Relaxed structures: P-3m1 CaI2(0001) on R-3c LaAlO3(01-12)

5 cells of CaI2(0001) on 3 of LaAlO3(01-12), with [1-100] along [2-201]; the film is strained by +1.4% and −2.4% in the plane and +0.6% along its normal. The learned potential PET-MAD placed the film on the substrate, for up to three pairs of terminations. DFT then relaxed up to 6 Å on each side of the interface, with the rest of the substrate held and the rest of the film rigid, and the same atoms of each slab alone.

The interface (30 Al, 15 Ca, 30 I, 30 La and 90 O atoms), relaxed in r2SCAN+rVV10:
195
Lattice="5.3394 5.3496 0 -10.6788 5.3496 0 0 0 53.76" pbc="T T F"
O -0.032 0.325 7.179
O -5.372 5.675 7.179
O -0.032 5.675 7.179
La -0.033 2.429 7.451
La -5.372 7.779 7.451
La -0.033 7.779 7.451
O -6.712 3.921 8.962
O -4.068 3.896 8.972
O -1.373 3.921 8.962
O 1.272 3.896 8.972
Al -5.38 5.266 8.971
Al -0.04 5.266 8.971
O -4.068 9.245 8.972
O -6.712 9.271 8.962
Al -5.38 10.616 8.971
O -1.364 1.41 9.215
O 1.316 1.389 9.213
O -4.024 6.739 9.213
O 1.316 6.739 9.213
O -6.704 6.76 9.215
O -1.364 6.76 9.215
Al -2.705 2.71 9.296
Al 2.634 2.71 9.296
Al -2.706 8.059 9.296
O -5.37 5.194 10.943
O -0.031 5.194 10.943
La -8.055 5.379 10.911
La -2.716 5.379 10.911
La 2.624 5.379 10.911
O -5.37 10.543 10.943
La -0.044 2.684 11.036
La -5.383 8.033 11.036
La -0.044 8.033 11.036
O -2.698 2.849 11.064
O 2.642 2.849 11.064
O -2.698 8.198 11.064
O -1.441 1.262 12.784
O 1.229 1.413 12.784
O -6.78 6.612 12.784
O -1.441 6.612 12.784
O -4.111 6.762 12.784
O 1.229 6.762 12.784
Al -2.7 2.675 12.891
Al 2.639 2.675 12.891
Al -5.37 5.35 12.891
Al -0.031 5.35 12.891
Al 5.309 5.35 12.891
Al -2.7 8.024 12.891
O -6.629 3.937 12.997
O -1.29 3.937 12.997
O -3.96 4.087 12.997
O 1.38 4.087 12.997
O -6.629 9.287 12.997
O -3.96 9.437 12.997
O -0.025 0.15 14.78
O -2.695 2.524 14.78
La -0.025 2.675 14.78
La -8.035 5.35 14.78
La -2.695 5.35 14.78
La 2.644 5.35 14.78
O -5.365 5.5 14.78
O -0.025 5.5 14.78
O -8.035 7.874 14.78
O -2.695 7.874 14.78
La -5.365 8.024 14.78
La -0.025 8.024 14.78
O -4.1 3.937 16.564
O 1.239 3.937 16.564
O -6.77 4.087 16.564
O -1.431 4.087 16.564
O 3.909 4.087 16.564
O -4.1 9.287 16.564
Al -2.69 2.675 16.67
Al 2.649 2.675 16.67
Al -5.36 5.35 16.67
Al -0.02 5.35 16.67
Al 5.319 5.35 16.67
Al -2.69 8.024 16.67
O -1.28 1.413 16.776
O -9.289 6.612 16.776
O -3.95 6.612 16.776
O 1.39 6.612 16.776
O -6.619 6.762 16.776
O -1.28 6.762 16.776
La -0.015 2.675 18.559
O -2.685 2.825 18.559
O 2.654 2.825 18.559
O -5.355 5.199 18.559
O -0.015 5.199 18.559
La -8.024 5.35 18.559
La -2.685 5.35 18.559
La 2.654 5.35 18.559
La -5.355 8.024 18.559
La -0.015 8.024 18.559
O -2.685 8.175 18.559
O -5.355 10.549 18.559
O -1.42 1.262 20.343
O 1.249 1.413 20.343
O -6.76 6.612 20.343
O -1.42 6.612 20.343
O -4.09 6.762 20.343
O 1.249 6.762 20.343
Al -2.68 2.673 20.43
Al 2.661 2.673 20.429
Al -2.68 8.021 20.43
Al -0.011 0.007 20.466
Al -5.351 5.358 20.467
Al -0.011 5.357 20.467
O -6.615 3.949 20.571
O -1.276 3.95 20.567
O -3.944 4.094 20.582
O 1.396 4.093 20.582
O -6.614 9.299 20.565
O -3.942 9.443 20.581
O -2.677 2.497 22.282
La -5.337 2.679 22.308
La 0.004 2.678 22.306
O -8.008 7.846 22.28
O -2.683 7.841 22.283
La -5.336 8.03 22.311
O -0.014 0.167 22.408
La -8.008 5.334 22.435
La -2.666 5.332 22.434
La 2.674 5.335 22.434
O -5.351 5.526 22.411
O -0.015 5.524 22.409
Al -8.006 8.006 24.047
Al -2.669 2.656 24.051
O -6.698 3.97 24.117
O -4.005 3.959 24.123
O -1.352 3.971 24.127
O 1.338 3.958 24.109
Al -2.675 8.004 24.052
O -6.692 9.322 24.137
O -4.01 9.307 24.13
Al -0.004 0.064 24.385
O 1.337 1.438 24.383
O -1.316 1.459 24.387
Al -5.345 5.417 24.382
Al 0 5.41 24.384
O -6.655 6.814 24.396
O -4.009 6.793 24.407
O -1.319 6.808 24.396
O 1.332 6.792 24.393
La -5.344 2.856 25.878
La 0.017 2.855 25.877
La -5.343 8.219 25.897
O -5.363 5.011 26.168
O 0.01 5.008 26.177
O -5.342 10.379 26.184
I 2.976 3.407 28.856
I -8.607 4.449 28.918
I -1.355 2.442 29.069
I -4.336 5.612 29.081
I -0.149 6.714 29.14
Ca 4.88 5.217 30.583
Ca -6.875 6.306 30.704
Ca 0.586 4.195 30.788
Ca -2.635 7.43 30.896
Ca -3.742 3.192 30.961
I 1.295 1.664 32.458
I 2.462 5.945 32.521
I -5.183 8.193 32.529
I -6.215 3.941 32.669
I -1.822 4.945 32.654
I -1.128 2.503 36.018
I 3.143 3.573 36.018
I -8.603 4.643 36.018
I -4.332 5.713 36.018
I -0.06 6.783 36.018
Ca -3.604 3.232 37.81
Ca 0.667 4.301 37.81
Ca 4.939 5.371 37.81
Ca -6.808 6.441 37.81
Ca -2.536 7.511 37.81
I 1.395 1.82 39.603
I -6.08 3.96 39.603
I -1.808 5.03 39.603
I 2.463 6.1 39.603
I -5.012 8.24 39.603
I -1.065 2.568 43.048
I 3.207 3.638 43.048
I -8.54 4.708 43.048
I -4.269 5.778 43.048
I 0.003 6.848 43.048
Ca -3.541 3.3 44.837
Ca 0.73 4.37 44.837
Ca 5.002 5.44 44.837
Ca -6.745 6.51 44.837
Ca -2.473 7.579 44.837
I 1.46 1.891 46.617
I -6.015 4.03 46.617
I -1.744 5.101 46.617
I 2.528 6.17 46.617
I -4.947 8.31 46.617

The strained slab of P-3m1 CaI2(0001) alone (15 Ca and 30 I atoms), relaxed in r2SCAN+rVV10:
45
Lattice="5.3394 5.3496 0 -10.6788 5.3496 0 0 0 30.72" pbc="T T F"
I -1.171 2.453 6.55
I 3.103 3.523 6.547
I -8.642 4.589 6.55
I -4.371 5.659 6.552
I -0.101 6.731 6.551
Ca -3.643 3.181 8.335
Ca 0.631 4.252 8.33
Ca 4.903 5.324 8.326
Ca -6.845 6.394 8.328
Ca -2.574 7.461 8.334
I 1.36 1.776 10.114
I -6.117 3.918 10.115
I -1.843 4.984 10.115
I 2.43 6.054 10.115
I -5.048 8.197 10.114
I -1.089 2.536 13.574
I 3.182 3.606 13.574
I -8.565 4.676 13.574
I -4.293 5.746 13.574
I -0.022 6.816 13.574
Ca -3.566 3.265 15.366
Ca 0.706 4.334 15.366
Ca 4.977 5.404 15.366
Ca -6.77 6.474 15.366
Ca -2.498 7.544 15.366
I 1.434 1.853 17.159
I -6.042 3.993 17.159
I -1.77 5.063 17.159
I 2.502 6.133 17.159
I -4.974 8.273 17.159
I -1.026 2.601 20.604
I 3.245 3.671 20.604
I -8.502 4.741 20.604
I -4.23 5.811 20.604
I 0.041 6.881 20.604
Ca -3.503 3.333 22.392
Ca 0.769 4.403 22.392
Ca 5.04 5.472 22.392
Ca -6.707 6.542 22.392
Ca -2.435 7.612 22.392
I 1.498 1.924 24.173
I -5.977 4.063 24.173
I -1.705 5.133 24.173
I 2.566 6.203 24.173
I -4.909 8.343 24.173
